Relaxed structures: Y8S7

In Y8S7, one Y atom in 16 (6-fold site) was replaced by Sc, Zr or Er. All runs used one cell of 30 atoms, in which the atoms and the lattice relaxed.

Y8S7 (I4/mmm), relaxed in r2SCAN (our DFT code):
{"group": "I4/mmm", "cell": {"a": 7.781, "c": 11.012}, "sites": [["S", "2a", 0, 0, 0], ["S", "4c", 0, 0.5, 0], ["S", "8f", 0.25, 0.25, 0.25], ["Y", "4d", 0, 0.5, 0.25], ["Y", "4e", 0, 0, 0.2459], ["Y", "8h", 0.2465, 0.2465, 0]]}

Y8S7 (I4/mmm), relaxed in PBEsol (our DFT code):
{"group": "I4/mmm", "cell": {"a": 7.685, "c": 10.888}, "sites": [["S", "2a", 0, 0, 0], ["S", "4c", 0, 0.5, 0], ["S", "8f", 0.25, 0.25, 0.25], ["Y", "4d", 0, 0.5, 0.25], ["Y", "4e", 0, 0, 0.2446], ["Y", "8h", 0.2459, 0.2459, 0]]}

Y8S7 (I4/mmm), relaxed in SOGGA (VASP):
{"group": "I4/mmm", "cell": {"a": 7.658, "c": 10.848}, "sites": [["S", "2a", 0, 0, 0], ["S", "4c", 0, 0.5, 0], ["S", "8f", 0.25, 0.25, 0.25], ["Y", "4d", 0, 0.5, 0.25], ["Y", "4e", 0, 0, 0.2446], ["Y", "8h", 0.2459, 0.2459, 0]]}

Y8S7 (I4/mmm), relaxed in r2SCAN+rVV10 (our DFT code):
{"group": "I4/mmm", "cell": {"a": 7.755, "c": 10.973}, "sites": [["S", "2a", 0, 0, 0], ["S", "4c", 0, 0.5, 0], ["S", "8f", 0.25, 0.25, 0.25], ["Y", "4d", 0, 0.5, 0.25], ["Y", "4e", 0, 0, 0.2471], ["Y", "8h", 0.2471, 0.2471, 0]]}

Y8S7 (I4/mmm), relaxed in HSE06 (our DFT code):
{"group": "I4/mmm", "cell": {"a": 7.749, "c": 10.977}, "sites": [["S", "2a", 0, 0, 0], ["S", "4c", 0, 0.5, 0], ["S", "8f", 0.25, 0.25, 0.25], ["Y", "4d", 0, 0.5, 0.25], ["Y", "4e", 0, 0, 0.2446], ["Y", "8h", 0.2453, 0.2453, 0]]}

Sc substituting for Y (6-fold site) in Y8S7 (I4/mmm), 1 in 16, relaxed in r2SCAN (our DFT code):
{"group": "P-4m2", "cell": {"a": 7.752, "c": 10.973}, "sites": [["S", "2e", 0, 0, 0.2557], ["S", "2f", 0.5, 0.5, 0.2504], ["S", "2g", 0, 0.5, 0.2506], ["S", "4h", 0.2498, 0.2498, 0], ["S", "4i", 0.2445, 0.2445, 0.5], ["Sc", "1d", 0, 0, 0.5], ["Y", "1a", 0, 0, 0], ["Y", "1b", 0.5, 0.5, 0], ["Y", "1c", 0.5, 0.5, 0.5], ["Y", "2g", 0, 0.5, 0.0036], ["Y", "2g", 0, 0.5, 0.4971], ["Y", "8l", 0.2472, 0.2525, 0.2507]]}

Sc substituting for Y (6-fold site) in Y8S7 (I4/mmm), 1 in 16, relaxed in PBEsol (our DFT code):
{"group": "P-4m2", "cell": {"a": 7.658, "c": 10.848}, "sites": [["S", "2e", 0, 0, 0.2558], ["S", "2f", 0.5, 0.5, 0.2503], ["S", "2g", 0, 0.5, 0.2506], ["S", "4h", 0.2498, 0.2498, 0], ["S", "4i", 0.2443, 0.2443, 0.5], ["Sc", "1d", 0, 0, 0.5], ["Y", "1a", 0, 0, 0], ["Y", "1b", 0.5, 0.5, 0], ["Y", "1c", 0.5, 0.5, 0.5], ["Y", "2g", 0, 0.5, 0.0052], ["Y", "2g", 0, 0.5, 0.4957], ["Y", "8l", 0.2463, 0.2534, 0.2506]]}

Sc substituting for Y (6-fold site) in Y8S7 (I4/mmm), 1 in 16, relaxed in SOGGA (VASP):
{"group": "P-4m2", "cell": {"a": 7.631, "c": 10.81}, "sites": [["S", "2e", 0, 0, 0.2557], ["S", "2f", 0.5, 0.5, 0.2503], ["S", "2g", 0, 0.5, 0.2506], ["S", "4h", 0.2498, 0.2498, 0], ["S", "4i", 0.2444, 0.2444, 0.5], ["Sc", "1d", 0, 0, 0.5], ["Y", "1a", 0, 0, 0], ["Y", "1b", 0.5, 0.5, 0], ["Y", "1c", 0.5, 0.5, 0.5], ["Y", "2g", 0, 0.5, 0.0052], ["Y", "2g", 0, 0.5, 0.4957], ["Y", "8l", 0.2464, 0.2534, 0.2506]]}

Sc substituting for Y (6-fold site) in Y8S7 (I4/mmm), 1 in 16, relaxed in r2SCAN+rVV10 (our DFT code):
{"group": "P-4m2", "cell": {"a": 7.727, "c": 10.934}, "sites": [["S", "2e", 0, 0, 0.2557], ["S", "2f", 0.5, 0.5, 0.2503], ["S", "2g", 0, 0.5, 0.2506], ["S", "4h", 0.2498, 0.2498, 0], ["S", "4i", 0.2444, 0.2444, 0.5], ["Sc", "1d", 0, 0, 0.5], ["Y", "1a", 0, 0, 0], ["Y", "1b", 0.5, 0.5, 0], ["Y", "1c", 0.5, 0.5, 0.5], ["Y", "2g", 0, 0.5, 0.0027], ["Y", "2g", 0, 0.5, 0.498], ["Y", "8l", 0.2477, 0.2521, 0.2507]]}

Sc substituting for Y (6-fold site) in Y8S7 (I4/mmm), 1 in 16, relaxed in HSE06 (our DFT code):
{"group": "P-4m2", "cell": {"a": 7.718, "c": 10.925}, "sites": [["S", "2e", 0, 0, 0.2558], ["S", "2f", 0.5, 0.5, 0.2503], ["S", "2g", 0, 0.5, 0.2502], ["S", "4h", 0.2497, 0.2497, 0], ["S", "4i", 0.2441, 0.2441, 0.5], ["Sc", "1d", 0, 0, 0.5], ["Y", "1a", 0, 0, 0], ["Y", "1b", 0.5, 0.5, 0], ["Y", "1c", 0.5, 0.5, 0.5], ["Y", "2g", 0, 0.5, 0.0032], ["Y", "2g", 0, 0.5, 0.4969], ["Y", "8l", 0.2464, 0.2526, 0.2506]]}

Zr substituting for Y (6-fold site) in Y8S7 (I4/mmm), 1 in 16, relaxed in r2SCAN (our DFT code):
{"group": "P-4m2", "cell": {"a": 7.751, "c": 10.958}, "sites": [["S", "2e", 0, 0, 0.2536], ["S", "2f", 0.5, 0.5, 0.2503], ["S", "2g", 0, 0.5, 0.2503], ["S", "4h", 0.2502, 0.2502, 0], ["S", "4i", 0.2475, 0.2475, 0.5], ["Y", "1a", 0, 0, 0], ["Y", "1b", 0.5, 0.5, 0], ["Y", "1c", 0.5, 0.5, 0.5], ["Y", "2g", 0, 0.5, 0.0025], ["Y", "2g", 0, 0.5, 0.4981], ["Y", "8l", 0.2462, 0.2503, 0.2506], ["Zr", "1d", 0, 0, 0.5]]}

Zr substituting for Y (6-fold site) in Y8S7 (I4/mmm), 1 in 16, relaxed in PBEsol (our DFT code):
{"group": "P-4m2", "cell": {"a": 7.655, "c": 10.833}, "sites": [["S", "2e", 0, 0, 0.254], ["S", "2f", 0.5, 0.5, 0.2502], ["S", "2g", 0, 0.5, 0.2503], ["S", "4h", 0.2501, 0.2501, 0], ["S", "4i", 0.2469, 0.2469, 0.5], ["Y", "1a", 0, 0, 0], ["Y", "1b", 0.5, 0.5, 0], ["Y", "1c", 0.5, 0.5, 0.5], ["Y", "2g", 0, 0.5, 0.0041], ["Y", "2g", 0, 0.5, 0.4966], ["Y", "8l", 0.2455, 0.2515, 0.2506], ["Zr", "1d", 0, 0, 0.5]]}

Zr substituting for Y (6-fold site) in Y8S7 (I4/mmm), 1 in 16, relaxed in SOGGA (VASP):
{"group": "P-4m2", "cell": {"a": 7.628, "c": 10.791}, "sites": [["S", "2e", 0, 0, 0.254], ["S", "2f", 0.5, 0.5, 0.2502], ["S", "2g", 0, 0.5, 0.2503], ["S", "4h", 0.2501, 0.2501, 0], ["S", "4i", 0.2469, 0.2469, 0.5], ["Y", "1a", 0, 0, 0], ["Y", "1b", 0.5, 0.5, 0], ["Y", "1c", 0.5, 0.5, 0.5], ["Y", "2g", 0, 0.5, 0.004], ["Y", "2g", 0, 0.5, 0.4966], ["Y", "8l", 0.2456, 0.2516, 0.2505], ["Zr", "1d", 0, 0, 0.5]]}

Zr substituting for Y (6-fold site) in Y8S7 (I4/mmm), 1 in 16, relaxed in r2SCAN+rVV10 (our DFT code):
{"group": "P-4m2", "cell": {"a": 7.728, "c": 10.918}, "sites": [["S", "2e", 0, 0, 0.2536], ["S", "2f", 0.5, 0.5, 0.2503], ["S", "2g", 0, 0.5, 0.2502], ["S", "4h", 0.2502, 0.2502, 0], ["S", "4i", 0.2475, 0.2475, 0.5], ["Y", "1a", 0, 0, 0], ["Y", "1b", 0.5, 0.5, 0], ["Y", "1c", 0.5, 0.5, 0.5], ["Y", "2g", 0, 0.5, 0.0017], ["Y", "2g", 0, 0.5, 0.4986], ["Y", "8l", 0.2465, 0.2502, 0.2505], ["Zr", "1d", 0, 0, 0.5]]}

Zr substituting for Y (6-fold site) in Y8S7 (I4/mmm), 1 in 16, relaxed in HSE06 (our DFT code):
{"group": "P-4m2", "cell": {"a": 7.716, "c": 10.91}, "sites": [["S", "2e", 0, 0, 0.2531], ["S", "2f", 0.5, 0.5, 0.2498], ["S", "2g", 0, 0.5, 0.2505], ["S", "4h", 0.25, 0.25, 0], ["S", "4i", 0.2467, 0.2467, 0.5], ["Y", "1a", 0, 0, 0], ["Y", "1b", 0.5, 0.5, 0], ["Y", "1c", 0.5, 0.5, 0.5], ["Y", "2g", 0, 0.5, 0.0021], ["Y", "2g", 0, 0.5, 0.4987], ["Y", "8l", 0.247, 0.2507, 0.2518], ["Zr", "1d", 0, 0, 0.5]]}
